Relaxed point defects in NaAl5BeLi4Mg4Zn5Te20 (P1)

Each is one defect in a periodic cell, named by the atoms that it adds and removes. Nearby atoms may have rearranged, and its site needn't be the most stable one. Unless it was free, the lattice is the bulk crystal's, which may come from another functional.

Te in place of one Zn atom (Al10Be2Li8Mg8Na2Te41Zn9, charge +2), loosely relaxed in r2SCAN:
80
Lattice="-0.015 -0.0068 12.1692 -14.1186 -0.0279 0.019 -0.0279 -14.1391 0.0095" pbc="T T T"
Al -1.415 -9.809 0.037
Al -12.737 -4.278 0.044
Na -14.081 -14.148 0.054
Mg -2.875 -5.6 0.08
Te -7.617 -12.232 1.333
Te -9.125 -7.585 1.418
Te -6.316 -2.146 1.481
Te -11.69 -13.343 1.598
Te -3.401 -10.685 1.555
Te -5.117 -6.371 1.581
Te -10.712 -3.536 1.552
Te -2.327 -0.801 1.59
Te -13.595 -9.025 1.683
Te -0.593 -5.014 1.693
Li -12.81 -11.308 2.971
Te -8.483 -10.003 3.039
Li -4.17 -8.514 2.983
Zn -5.684 -4.185 3.009
Zn -1.467 -2.843 3.047
Zn -11.277 -1.384 2.978
Zn -2.892 -12.824 3.085
Be -14.134 -7.065 3.117
Li -7.09 -0.142 3.149
Li -9.905 -5.544 3.197
Te -2.002 -7.63 4.422
Te -0.765 -12.177 4.509
Te -12.112 -6.561 4.48
Te -7.745 -4.659 4.519
Te -3.519 -3.657 4.535
Te -13.447 -2.024 4.468
Te -4.987 -13.426 4.604
Te -9.272 -0.778 4.616
Te -6.233 -9.42 4.681
Te -10.841 -10.62 4.814
Mg -1.475 -9.91 5.981
Mg -12.68 -4.271 6.029
Al -2.697 -5.687 6.07
Al -8.464 -2.77 6.121
Al -0.071 -0.021 6.084
Al -5.653 -11.5 6.206
Al -11.493 -8.459 6.2
Na -7.132 -6.963 6.175
Mg -4.232 -1.466 6.185
Mg -9.971 -12.849 6.304
Te -3.663 -10.582 7.62
Te -4.677 -6.305 7.6
Te -0.727 -4.928 7.591
Te -10.47 -3.626 7.605
Te -12.247 -13.505 7.727
Te -13.478 -9.225 7.675
Te -9.451 -7.885 7.721
Te -6.524 -1.951 7.729
Te -2.004 -0.755 7.679
Te -7.679 -12.12 7.819
Zn -4.197 -8.399 9.043
Zn -12.836 -11.331 9.126
Zn -8.561 -9.924 9.147
Li -5.621 -4.198 9.053
Li -2.811 -12.724 9.162
Li -0.108 -7.043 9.181
Zn -9.978 -5.715 9.173
Zn -1.367 -2.889 9.152
Li -11.313 -1.542 9.153
Be -7.05 -0.03 9.192
Te -5.052 -13.64 10.517
Te -6.403 -9.065 10.517
Te -7.797 -5.062 10.526
Te -9.057 -0.623 10.487
Te -0.754 -11.751 10.649
Te -10.607 -10.765 10.63
Te -3.524 -3.451 10.619
Te -13.4 -2.386 10.629
Te -2.233 -7.824 10.712
Te -12.051 -6.315 10.694
Mg -5.453 -11.295 11.969
Al -9.834 -12.837 12.105
Al -7.031 -7.003 12.073
Mg -8.538 -2.87 12.115
Al -4.305 -1.478 12.146
Mg -11.438 -8.549 12.181

Te in place of one Be atom (Al10BeLi8Mg8Na2Te41Zn10, charge +2), loosely relaxed in r2SCAN:
80
Lattice="-0.015 -0.0068 12.1692 -14.1186 -0.0279 0.019 -0.0279 -14.1391 0.0095" pbc="T T T"
Al -9.76 -12.794 0.022
Al -7.128 -7.084 0.015
Na -14.101 -0.032 0.027
Te -13.492 -9.44 1.446
Te -0.751 -4.654 1.382
Te -11.754 -13.383 1.544
Te -7.791 -12.031 1.54
Te -3.437 -10.678 1.52
Te -10.725 -3.536 1.543
Te -6.333 -2.135 1.511
Te -9.057 -7.847 1.616
Te -5.131 -6.37 1.578
Te -2.379 -0.727 1.574
Li -4.369 -8.587 2.942
Li -9.729 -5.597 2.986
Zn -5.73 -4.199 2.998
Zn -11.246 -1.358 2.955
Zn -2.968 -12.782 3.105
Zn -8.395 -9.984 3.076
Te -14.088 -7.092 3.098
Zn -1.53 -2.675 3.101
Li -7.12 -0.038 3.075
Li -12.666 -11.471 3.183
Te -0.792 -12.182 4.501
Te -3.535 -3.643 4.535
Te -13.446 -2.012 4.46
Te -5.023 -13.404 4.613
Te -10.556 -10.52 4.567
Te -6.328 -9.444 4.553
Te -7.75 -4.677 4.552
Te -9.263 -0.782 4.598
Te -2.3 -7.772 4.677
Te -11.747 -6.452 4.75
Al -5.687 -11.371 6.122
Na -7.082 -7.073 6.078
Mg -12.683 -4.131 6.149
Al -8.459 -2.753 6.116
Al -0.058 -0.003 6.084
Mg -9.947 -12.728 6.163
Mg -1.446 -10.083 6.181
Al -11.273 -8.652 6.222
Al -2.783 -5.588 6.176
Mg -4.265 -1.42 6.184
Te -12.185 -13.478 7.645
Te -13.364 -9.231 7.641
Te -0.734 -4.944 7.613
Te -3.705 -10.625 7.687
Te -4.739 -6.286 7.671
Te -10.425 -3.629 7.658
Te -6.536 -1.943 7.74
Te -2.001 -0.751 7.657
Te -7.673 -12.123 7.777
Te -9.344 -7.912 7.791
Zn -12.748 -11.339 9.099
Zn -4.251 -8.437 9.064
Li -0.066 -7.095 9.148
Li -5.728 -4.181 9.097
Zn -1.382 -2.862 9.135
Li -11.222 -1.451 9.114
Be -7.088 -14.141 9.199
Li -2.863 -12.76 9.173
Zn -8.487 -9.992 9.179
Zn -9.96 -5.751 9.211
Te -5.078 -13.607 10.541
Te -13.363 -2.317 10.519
Te -9.042 -0.581 10.527
Te -0.718 -11.811 10.559
Te -10.579 -10.786 10.62
Te -6.388 -9.094 10.589
Te -7.825 -5.114 10.616
Te -3.562 -3.391 10.567
Te -2.21 -7.84 10.661
Te -12.074 -6.341 10.697
Mg -5.655 -11.372 12.111
Al -1.552 -9.924 12.069
Mg -3.063 -5.629 12.096
Al -12.665 -4.202 12.081
Mg -8.533 -2.849 12.107
Al -4.365 -1.449 12.143
Mg -11.199 -8.522 12.158

Te in place of one Al atom (Al9Be2Li8Mg8Na2Te41Zn10, charge +3), loosely relaxed in r2SCAN:
80
Lattice="-0.015 -0.0068 12.1692 -14.1186 -0.0279 0.019 -0.0279 -14.1391 0.0095" pbc="T T T"
Al -9.549 -12.778 0.048
Al -7.125 -7.086 0.028
Mg -11.315 -8.407 0.077
Al -12.756 -4.188 0.097
Mg -2.957 -5.541 0.152
Te -7.521 -12.088 1.45
Te -3.362 -10.69 1.474
Te -6.236 -2.182 1.498
Te -2.242 -0.708 1.509
Te -13.631 -8.92 1.582
Te -9.07 -7.881 1.594
Te -5.132 -6.449 1.623
Te -10.706 -3.481 1.581
Te -0.609 -4.966 1.732
Te -11.455 -13.181 1.903
Li -13.262 -11.232 2.847
Zn -8.391 -10.105 2.881
Li -9.72 -5.62 3.011
Zn -5.67 -4.254 3.025
Zn -1.498 -2.76 3.009
Li -7.019 -0.11 3.046
Zn -2.942 -12.838 3.096
Li -4.274 -8.612 3.135
Be -0.089 -7.032 3.089
Zn -11.204 -1.449 3.164
Te -10.742 -11.076 3.923
Te -12.092 -6.423 4.314
Te -6.504 -9.485 4.536
Te -1.967 -7.657 4.515
Te -7.718 -4.739 4.549
Te -3.499 -3.621 4.525
Te -13.462 -2 4.478
Te -4.997 -13.432 4.626
Te -0.856 -12.164 4.607
Te -9.116 -0.883 4.611
Mg -9.935 -12.844 6.057
Al -5.755 -11.388 6.073
Mg -1.599 -9.945 6.126
Te -11.515 -8.606 6.057
Na -7.121 -7.119 6.124
Al -2.701 -5.643 6.083
Mg -12.704 -4.22 6.074
Al -0.081 -0.024 6.116
Al -8.39 -2.856 6.159
Mg -4.242 -1.451 6.215
Te -12.09 -13.669 7.624
Te -3.822 -10.571 7.642
Te -4.73 -6.212 7.555
Te -0.711 -4.934 7.628
Te -10.461 -3.647 7.601
Te -7.745 -12.162 7.737
Te -1.98 -0.767 7.718
Te -9.483 -7.877 7.847
Te -6.515 -1.982 7.793
Te -13.668 -9.591 8.146
Zn -4.308 -8.33 8.962
Li -2.914 -12.716 9.057
Li -5.642 -4.218 9.148
Zn -12.395 -11.687 9.211
Zn -8.514 -10.062 9.157
Li -0.141 -7.038 9.245
Zn -1.322 -2.877 9.212
Li -11.286 -1.637 9.232
Be -7.089 -0.033 9.192
Zn -10.057 -5.616 9.288
Te -0.754 -11.33 10.26
Te -5.064 -13.631 10.485
Te -6.441 -9.04 10.491
Te -7.83 -5.129 10.602
Te -3.499 -3.426 10.635
Te -9.083 -0.615 10.557
Te -2.364 -7.675 10.661
Te -12.127 -6.24 10.74
Te -10.523 -10.767 10.771
Te -13.426 -2.228 10.758
Mg -5.495 -11.298 11.936
Al -4.283 -1.435 12.128
Na -14.013 -13.778 12.174
Al -1.512 -9.595 12.163
Mg -8.473 -2.868 12.15

Te in place of one Al atom (Al9Be2Li8Mg8Na2Te41Zn10, charge +2, atomic moments summing to 0.6 μB), relaxed in r2SCAN:
80
Lattice="-0.015 -0.0068 12.1692 -14.1186 -0.0279 0.019 -0.0279 -14.1391 0.0095" pbc="T T T"
Al -9.635 -12.783 0.045
Al -7.114 -7.099 0.045
Mg -2.953 -5.604 0.045
Na -13.975 -13.929 0.139
Mg -11.315 -8.453 0.097
Al -12.765 -4.209 0.055
Te -7.606 -12.08 1.472
Te -3.385 -10.655 1.528
Te -6.262 -2.169 1.503
Te -2.294 -0.731 1.54
Te -13.643 -8.932 1.593
Te -9.066 -7.877 1.611
Te -5.108 -6.428 1.604
Te -0.667 -4.944 1.65
Te -10.731 -3.476 1.558
Te -11.508 -13.203 1.859
Li -13.16 -11.226 2.874
Zn -8.426 -10.092 2.952
Be -0.137 -6.989 3.015
Li -9.778 -5.61 3.002
Zn -5.679 -4.244 3.012
Zn -1.523 -2.778 3.015
Zn -2.965 -12.813 3.081
Li -4.296 -8.586 3.133
Zn -11.243 -1.41 3.107
Li -7.07 -0.096 3.066
Te -10.741 -10.939 4.13
Te -12.202 -6.301 4.195
Te -2.004 -7.626 4.47
Te -7.746 -4.722 4.525
Te -3.523 -3.63 4.539
Te -13.486 -1.983 4.465
Te -5.017 -13.423 4.621
Te -0.848 -12.166 4.561
Te -6.482 -9.482 4.554
Te -9.181 -0.863 4.627
Mg -1.547 -9.913 6.045
Mg -12.711 -4.205 6.033
Al -0.107 -14.139 6.117
Mg -9.951 -12.819 6.126
Al -5.719 -11.379 6.1
Te -11.342 -8.552 6.053
Na -7.067 -7.077 6.098
Al -2.708 -5.653 6.088
Al -8.419 -2.842 6.15
Mg -4.254 -1.441 6.202
Te -3.73 -10.597 7.631
Te -4.701 -6.246 7.605
Te -0.711 -4.923 7.61
Te -10.469 -3.674 7.604
Te -12.144 -13.581 7.661
Te -1.996 -0.757 7.692
Te -7.714 -12.149 7.767
Te -13.431 -9.418 7.813
Te -6.527 -1.981 7.78
Te -9.31 -7.894 7.943
Zn -4.255 -8.391 8.983
Li -2.861 -12.726 9.132
Li -5.658 -4.22 9.129
Zn -12.608 -11.546 9.216
Li -0.083 -7.054 9.174
Zn -1.342 -2.866 9.185
Li -11.29 -1.596 9.182
Be -7.085 -0.03 9.198
Zn -8.477 -10.08 9.251
Zn -10.013 -5.645 9.295
Te -5.068 -13.631 10.5
Te -0.745 -11.646 10.514
Te -9.086 -0.607 10.545
Te -6.38 -9.07 10.552
Te -2.271 -7.786 10.637
Te -7.81 -5.124 10.632
Te -3.518 -3.426 10.61
Te -10.569 -10.774 10.734
Te -12.097 -6.278 10.735
Te -13.422 -2.263 10.703
Mg -5.508 -11.339 12.025
Mg -8.497 -2.855 12.148
Al -4.3 -1.45 12.13
Al -1.468 -9.748 12.151

Na in place of one Te atom (Al10Be2Li8Mg8Na3Te39Zn10, charge +1), relaxed in r2SCAN:
80
Lattice="-0.015 -0.0068 12.1692 -14.1186 -0.0279 0.019 -0.0279 -14.1391 0.0095" pbc="T T T"
Al -1.498 -9.73 0.019
Mg -11.291 -8.527 0.048
Al -7.077 -7.05 0.023
Mg -2.845 -5.606 0.143
Al -12.678 -4.277 0.082
Na -13.813 -0.291 0.083
Te -7.709 -12.126 1.498
Te -6.242 -2.096 1.503
Te -3.418 -10.639 1.612
Te -13.606 -8.999 1.63
Te -9.05 -7.837 1.629
Te -5.103 -6.375 1.631
Te -10.697 -3.459 1.622
Te -2.242 -0.756 1.612
Li -0.072 -11.822 1.697
Te -0.532 -5.018 1.747
Te -11.676 -13.183 1.763
Zn -7.842 -9.879 2.696
Zn -5.667 -4.167 3.019
Zn -1.428 -2.828 3.094
Zn -11.229 -1.301 3.109
Zn -2.868 -12.797 3.167
Li -4.27 -8.522 3.17
Be -14.062 -7.113 3.209
Li -9.94 -5.645 3.193
Li -7.129 -0.099 3.188
Na -11.563 -10.546 3.432
Te -0.663 -12.138 4.514
Te -1.989 -7.651 4.452
Te -7.811 -4.47 4.467
Te -13.402 -2.072 4.543
Te -4.973 -13.387 4.637
Te -12.018 -6.9 4.576
Te -3.508 -3.632 4.563
Te -6.395 -9.377 4.703
Te -9.338 -0.497 4.775
Mg -12.603 -4.488 5.99
Mg -1.447 -9.902 6.071
Na -7.227 -6.861 6.074
Al -2.718 -5.704 6.08
Al -8.498 -2.615 6.135
Al -0.012 -0.015 6.107
Mg -10.15 -12.183 6.229
Al -5.665 -11.379 6.18
Al -11.252 -9.174 6.203
Mg -4.235 -1.426 6.227
Te -4.733 -6.28 7.588
Te -0.721 -4.95 7.564
Te -10.455 -3.656 7.583
Te -12.195 -13.426 7.722
Te -3.646 -10.601 7.677
Te -13.432 -9.271 7.75
Te -9.432 -7.954 7.743
Te -1.966 -0.725 7.701
Te -7.694 -12.08 7.803
Te -6.536 -1.933 7.784
Zn -4.251 -8.392 9.021
Li -5.628 -4.206 9.137
Zn -1.348 -2.9 9.123
Li -11.213 -1.496 9.081
Be -7.1 -14.122 9.223
Li -2.746 -12.694 9.248
Zn -12.901 -11.351 9.224
Zn -8.472 -9.903 9.195
Li -14.134 -7.067 9.201
Zn -9.949 -5.76 9.169
Te -5.025 -13.611 10.521
Te -13.295 -2.487 10.517
Te -10.591 -10.754 10.641
Te -6.353 -9.081 10.62
Te -7.81 -5.104 10.616
Te -9.057 -0.583 10.572
Te -2.228 -7.781 10.66
Te -11.998 -6.327 10.75
Te -3.467 -3.441 10.659
Te -0.699 -11.847 10.92
Mg -5.539 -11.375 12.09
Al -9.808 -12.755 12.175
Mg -8.492 -2.856 12.167
Al -4.25 -1.429 12.151

Na in place of one Te atom (Al10Be2Li8Mg8Na3Te39Zn10, charge +3), relaxed in r2SCAN:
80
Lattice="-0.015 -0.0068 12.1692 -14.1186 -0.0279 0.019 -0.0279 -14.1391 0.0095" pbc="T T T"
Al -1.456 -9.685 0.06
Mg -11.291 -8.506 0.14
Mg -2.859 -5.594 0.092
Al -12.682 -4.324 0.063
Te -7.664 -12.128 1.437
Te -6.23 -2.097 1.486
Te -3.418 -10.618 1.586
Te -9.016 -7.815 1.612
Te -5.08 -6.391 1.579
Te -10.682 -3.49 1.568
Te -2.189 -0.729 1.554
Te -11.676 -13.195 1.737
Li -0.192 -11.921 1.667
Te -13.571 -9.021 1.738
Te -0.563 -5.002 1.706
Zn -7.831 -9.886 2.623
Zn -5.629 -4.187 2.956
Zn -1.453 -2.808 3.043
Zn -11.274 -1.342 2.999
Zn -2.922 -12.806 3.075
Be -0.064 -7.025 3.13
Li -9.816 -5.603 3.135
Li -7.047 -0.071 3.12
Li -4.332 -8.518 3.156
Na -12.095 -10.952 3.865
Te -2.049 -7.597 4.411
Te -0.759 -12.141 4.535
Te -12.109 -6.555 4.499
Te -7.683 -4.681 4.469
Te -3.496 -3.609 4.528
Te -13.428 -1.985 4.468
Te -4.959 -13.398 4.609
Te -9.228 -0.769 4.622
Te -6.45 -9.401 4.686
Mg -1.604 -9.858 5.961
Mg -12.654 -4.183 6.043
Al -5.622 -11.379 6.116
Al -2.71 -5.652 6.062
Al -8.392 -2.813 6.06
Al -0.067 -0.024 6.094
Na -7.081 -6.938 6.179
Mg -4.21 -1.424 6.196
Al -11.717 -7.948 6.624
Mg -9.653 -13.606 6.972
Te -4.658 -6.229 7.64
Te -0.694 -4.951 7.554
Te -10.406 -3.613 7.588
Te -12.257 -13.446 7.749
Te -3.655 -10.592 7.67
Te -13.516 -9.36 7.673
Te -9.439 -7.868 7.744
Te -6.518 -1.914 7.729
Te -1.972 -0.744 7.709
Te -7.572 -12.049 7.872
Zn -4.232 -8.381 9.014
Li -5.614 -4.15 9.103
Zn -1.375 -2.93 9.125
Be -6.997 -14.108 9.241
Li -2.714 -12.681 9.213
Zn -8.525 -9.917 9.224
Li -0.068 -7.052 9.189
Li -11.28 -1.543 9.16
Zn -12.768 -11.352 9.314
Zn -9.932 -5.656 9.256
Te -4.954 -13.622 10.513
Te -13.321 -2.545 10.514
Te -9.039 -0.542 10.496
Te -6.382 -9.04 10.558
Te -7.763 -5.05 10.592
Te -3.484 -3.434 10.641
Te -10.578 -10.711 10.687
Te -2.22 -7.787 10.668
Te -12.003 -6.375 10.728
Te -0.681 -11.77 10.875
Mg -5.514 -11.35 12.011
Mg -8.476 -2.825 12.131
Al -4.222 -1.431 12.147
Na -13.806 -0.25 12.104
Al -9.784 -12.754 12.176
Al -7.087 -7.02 12.164

Na in place of one Te atom (Al10Be2Li8Mg8Na3Te39Zn10, charge -1), relaxed in r2SCAN:
80
Lattice="-0.015 -0.0068 12.1692 -14.1186 -0.0279 0.019 -0.0279 -14.1391 0.0095" pbc="T T T"
Al -9.713 -12.716 0.027
Al -1.433 -9.744 0.01
Mg -11.199 -8.394 0.034
Al -12.686 -4.218 0.02
Al -7.203 -7.081 0.078
Mg -2.89 -5.586 0.119
Na -13.767 -0.29 0.244
Te -7.693 -11.978 1.447
Te -3.399 -10.636 1.543
Te -6.287 -2.111 1.503
Te -13.563 -8.923 1.607
Te -5.133 -6.363 1.586
Te -10.712 -3.427 1.574
Te -2.301 -0.731 1.597
Te -9.062 -7.887 1.693
Te -0.561 -4.958 1.685
Te -11.594 -13.133 1.812
Li -13.965 -11.721 1.819
Zn -5.724 -4.202 3.011
Li -7.185 -14.14 3.077
Li -4.243 -8.52 3.077
Li -9.946 -5.669 3.071
Zn -1.462 -2.795 3.06
Zn -11.186 -1.288 3.103
Zn -2.945 -12.769 3.165
Na -11.052 -10.19 3.192
Be -14.073 -7.032 3.18
Zn -8.375 -11.1 3.986
Te -1.998 -7.615 4.422
Te -0.74 -12.083 4.479
Te -6.275 -9.514 4.544
Te -12.081 -6.737 4.548
Te -7.792 -4.657 4.512
Te -3.532 -3.62 4.541
Te -13.425 -2.004 4.498
Te -5.015 -13.384 4.665
Te -9.264 -0.646 4.748
Mg -10.014 -12.015 5.815
Na -7.192 -7.142 6.031
Mg -12.62 -4.391 5.964
Al -14.131 -14.089 6.092
Mg -1.47 -9.856 6.085
Al -11.428 -9.14 6.129
Al -2.737 -5.683 6.06
Al -8.475 -2.731 6.092
Al -5.623 -11.314 6.224
Mg -4.232 -1.407 6.213
Te -12.088 -13.267 7.523
Te -0.743 -4.89 7.541
Te -4.749 -6.29 7.559
Te -10.462 -3.635 7.583
Te -3.597 -10.613 7.748
Te -9.518 -7.944 7.706
Te -1.942 -0.656 7.665
Te -7.695 -12.063 7.776
Te -13.541 -9.178 7.813
Te -6.53 -1.95 7.757
Zn -4.262 -8.386 9.028
Li -11.239 -1.38 8.963
Zn -9.932 -5.757 9.136
Li -5.655 -4.219 9.11
Zn -1.363 -2.834 9.095
Be -7.119 -14.1 9.173
Zn -12.846 -11.3 9.177
Zn -8.516 -9.894 9.151
Li -0.099 -6.957 9.203
Li -2.705 -12.694 9.325
Te -5.044 -13.608 10.505
Te -13.316 -2.379 10.491
Te -9.085 -0.553 10.52
Te -6.393 -9.035 10.577
Te -7.822 -5.102 10.619
Te -3.483 -3.415 10.627
Te -10.595 -10.721 10.655
Te -2.25 -7.781 10.686
Te -12.04 -6.264 10.687
Te -0.599 -11.868 10.935
Mg -5.573 -11.321 12.05
Mg -8.517 -2.823 12.104
Al -4.302 -1.424 12.141

Na in place of one Te atom (Al10Be2Li8Mg8Na3Te39Zn10, charge -3), loosely relaxed in r2SCAN:
80
Lattice="-0.015 -0.0068 12.1692 -14.1186 -0.0279 0.019 -0.0279 -14.1391 0.0095" pbc="T T T"
Al -1.379 -9.795 0.041
Al -4.252 -1.459 0.042
Al -9.826 -12.799 0.05
Mg -11.314 -8.483 0.127
Mg -2.843 -5.64 0.137
Te -10.619 -3.66 1.363
Te -7.801 -12.024 1.542
Te -6.329 -2.185 1.48
Te -11.667 -13.554 1.616
Te -3.375 -10.676 1.553
Te -9.052 -7.831 1.625
Te -5.151 -6.405 1.574
Te -0.549 -5.137 1.644
Te -13.551 -9.122 1.708
Te -2.314 -0.883 1.684
Li -12.729 -11.45 3.004
Zn -2.796 -12.833 3.102
Zn -8.466 -9.993 3.106
Li -4.233 -8.56 3.075
Be -14.077 -7.122 3.099
Li -10.001 -5.661 3.088
Zn -5.856 -4.276 3.059
Li -7.017 -0.049 3.058
Na -13.682 -0.826 3.238
Zn -11.236 -2.312 3.738
Zn -1.12 -3.068 3.777
Te -1.998 -7.662 4.433
Te -6.348 -9.46 4.549
Te -12.181 -6.476 4.517
Te -4.936 -13.413 4.63
Te -0.689 -12.367 4.63
Te -10.616 -10.548 4.565
Te -7.922 -4.683 4.574
Te -3.721 -3.719 4.56
Te -9.1 -0.737 4.632
Mg -13.064 -3.125 5.478
Mg -1.417 -9.995 5.951
Al -11.433 -8.488 6
Al -5.671 -11.386 6.116
Na -7.015 -7.03 6.102
Al -2.702 -5.659 6.052
Mg -10.009 -12.768 6.197
Al -8.499 -2.722 6.202
Mg -4.223 -1.474 6.23
Al -14.041 -0.547 6.297
Te -0.638 -4.719 7.34
Te -10.607 -3.582 7.514
Te -3.64 -10.612 7.606
Te -13.412 -9.198 7.582
Te -9.427 -7.888 7.642
Te -4.621 -6.318 7.666
Te -12.161 -13.388 7.82
Te -7.672 -12.107 7.783
Te -6.508 -1.979 7.818
Te -2.119 -0.688 7.857
Li -0.102 -6.927 8.965
Zn -10.033 -5.676 9.05
Zn -12.729 -11.225 9.141
Zn -8.556 -9.915 9.121
Zn -4.179 -8.462 9.06
Li -5.609 -4.241 9.122
Zn -1.431 -2.91 9.111
Be -7.084 -14.136 9.224
Li -11.306 -1.507 9.17
Li -2.876 -12.649 9.27
Te -7.812 -5.173 10.491
Te -9.053 -0.561 10.519
Te -5.093 -13.606 10.617
Te -0.71 -11.692 10.612
Te -6.389 -9.112 10.557
Te -12.066 -6.42 10.602
Te -13.433 -2.478 10.615
Te -10.562 -10.701 10.702
Te -2.178 -7.811 10.676
Te -3.525 -3.482 10.692
Mg -8.494 -2.893 12.005
Na -14.125 -14.159 12.107
Mg -5.625 -11.344 12.171
Al -7.15 -7.096 12.155
Al -12.732 -4.41 12.173

Na in place of one Te atom (Al10Be2Li8Mg8Na3Te39Zn10, charge +2, atomic moments summing to 0.3 μB), relaxed in r2SCAN:
80
Lattice="-0.015 -0.0068 12.1692 -14.1186 -0.0279 0.019 -0.0279 -14.1391 0.0095" pbc="T T T"
Al -1.461 -9.697 0.05
Na -13.757 -0.261 0.036
Mg -11.29 -8.524 0.132
Mg -2.862 -5.599 0.097
Al -12.689 -4.303 0.054
Te -7.67 -12.108 1.455
Te -6.233 -2.117 1.496
Te -3.423 -10.62 1.587
Te -9.023 -7.814 1.622
Te -5.085 -6.391 1.59
Te -10.697 -3.471 1.568
Te -2.208 -0.737 1.57
Li -0.079 -11.837 1.674
Te -13.585 -9.007 1.715
Te -0.57 -4.993 1.699
Te -11.649 -13.152 1.795
Zn -7.836 -9.869 2.656
Zn -5.64 -4.198 2.989
Zn -11.291 -1.335 3.012
Zn -2.908 -12.794 3.092
Li -9.889 -5.609 3.144
Zn -1.451 -2.814 3.052
Li -7.04 -0.065 3.105
Li -4.297 -8.517 3.167
Be -14.132 -7.038 3.165
Na -12.022 -10.83 3.922
Te -2.018 -7.613 4.427
Te -0.741 -12.116 4.524
Te -12.11 -6.576 4.507
Te -7.722 -4.66 4.468
Te -3.502 -3.617 4.54
Te -13.427 -2.015 4.499
Te -4.958 -13.402 4.618
Te -9.219 -0.779 4.613
Te -6.415 -9.396 4.694
Mg -1.532 -9.855 6.041
Al -5.62 -11.384 6.132
Al -2.713 -5.672 6.067
Mg -12.644 -4.284 6.054
Al -8.409 -2.807 6.102
Al -0.064 -0.007 6.076
Al -11.514 -8.559 6.196
Na -7.144 -6.94 6.175
Mg -4.215 -1.432 6.212
Mg -9.755 -13.281 6.698
Te -4.688 -6.256 7.616
Te -0.729 -4.923 7.57
Te -10.418 -3.63 7.605
Te -12.261 -13.408 7.733
Te -3.653 -10.602 7.684
Te -13.524 -9.226 7.741
Te -9.472 -7.909 7.716
Te -1.972 -0.711 7.706
Te -6.514 -1.938 7.755
Te -7.582 -12.066 7.875
Zn -4.244 -8.386 9.02
Li -5.62 -4.191 9.118
Zn -1.377 -2.894 9.125
Li -11.245 -1.509 9.13
Zn -8.531 -9.878 9.19
Li -0.05 -6.985 9.211
Zn -9.958 -5.734 9.203
Be -7.03 -14.136 9.252
Li -2.711 -12.675 9.253
Zn -12.834 -11.259 9.254
Te -4.974 -13.625 10.523
Te -13.317 -2.506 10.508
Te -9.045 -0.557 10.545
Te -6.384 -9.052 10.567
Te -7.796 -5.082 10.588
Te -3.483 -3.431 10.643
Te -10.585 -10.723 10.666
Te -2.225 -7.788 10.665
Te -12.001 -6.365 10.754
Te -0.659 -11.799 10.906
Mg -5.522 -11.348 12.024
Mg -8.48 -2.844 12.137
Al -9.788 -12.741 12.185
Al -7.093 -7.032 12.171
Al -4.235 -1.438 12.156

Na in place of one Te atom (Al10Be2Li8Mg8Na3Te39Zn10, charge -2, atomic moments summing to 0.4 μB), relaxed in r2SCAN:
80
Lattice="-0.015 -0.0068 12.1692 -14.1186 -0.0279 0.019 -0.0279 -14.1391 0.0095" pbc="T T T"
Al -7.104 -7.095 0.033
Al -12.657 -4.501 0.02
Al -4.283 -1.42 0.015
Al -9.9 -12.869 0.095
Mg -11.305 -8.57 0.097
Mg -2.802 -5.563 0.197
Te -7.841 -12.049 1.525
Te -3.44 -10.558 1.501
Te -10.685 -3.611 1.495
Te -6.324 -2.141 1.501
Te -9.058 -7.859 1.612
Te -5.118 -6.358 1.607
Te -2.304 -0.666 1.561
Te -11.729 -13.591 1.712
Te -13.564 -9.102 1.685
Te -0.48 -5.06 1.739
Na -13.53 -2.097 2.127
Li -12.729 -11.428 2.975
Zn -2.855 -12.652 3.061
Zn -8.467 -10.016 3.095
Li -4.225 -8.491 3.115
Be -14.067 -7.112 3.101
Li -9.899 -5.667 3.084
Zn -5.797 -4.21 3.061
Li -7.073 -0.031 3.095
Zn -11.343 -2.378 4.131
Zn -1.769 -1.625 4.14
Te -0.743 -12.172 4.524
Te -6.347 -9.471 4.521
Te -1.965 -7.609 4.455
Te -12.084 -6.58 4.495
Te -3.614 -3.637 4.546
Te -4.935 -13.399 4.629
Te -10.605 -10.585 4.566
Te -7.835 -4.695 4.602
Te -9.196 -0.809 4.659
Al -0.202 -0.438 5.746
Mg -12.575 -4.018 5.765
Mg -1.437 -9.935 6.001
Al -5.682 -11.37 6.117
Al -11.381 -8.573 6.059
Na -6.966 -7.074 6.113
Al -2.662 -5.611 6.055
Mg -10.048 -12.796 6.225
Al -8.443 -2.752 6.225
Mg -4.214 -1.439 6.278
Te -0.619 -4.744 7.438
Te -12.307 -13.551 7.6
Te -3.673 -10.564 7.621
Te -13.371 -9.238 7.604
Te -9.371 -7.939 7.664
Te -4.599 -6.25 7.657
Te -10.47 -3.642 7.685
Te -7.689 -12.125 7.776
Te -6.497 -1.967 7.842
Te -2.011 -0.702 7.784
Zn -12.745 -11.392 9.027
Li -0.091 -6.991 8.997
Zn -4.192 -8.403 9.072
Zn -9.927 -5.792 9.142
Be -7.116 -14.131 9.234
Li -2.888 -12.671 9.187
Zn -8.568 -9.977 9.166
Li -5.611 -4.223 9.169
Zn -1.357 -2.835 9.182
Li -11.368 -1.482 9.173
Te -0.781 -11.601 10.511
Te -9.093 -0.588 10.526
Te -5.103 -13.588 10.578
Te -6.402 -9.091 10.557
Te -12.028 -6.471 10.599
Te -7.796 -5.149 10.593
Te -10.616 -10.81 10.67
Te -2.192 -7.721 10.691
Te -3.495 -3.438 10.698
Te -13.408 -2.459 10.766
Na -14.05 -13.923 12.034
Mg -5.667 -11.336 12.146
Mg -8.548 -2.867 12.088
Al -1.417 -9.746 12.176
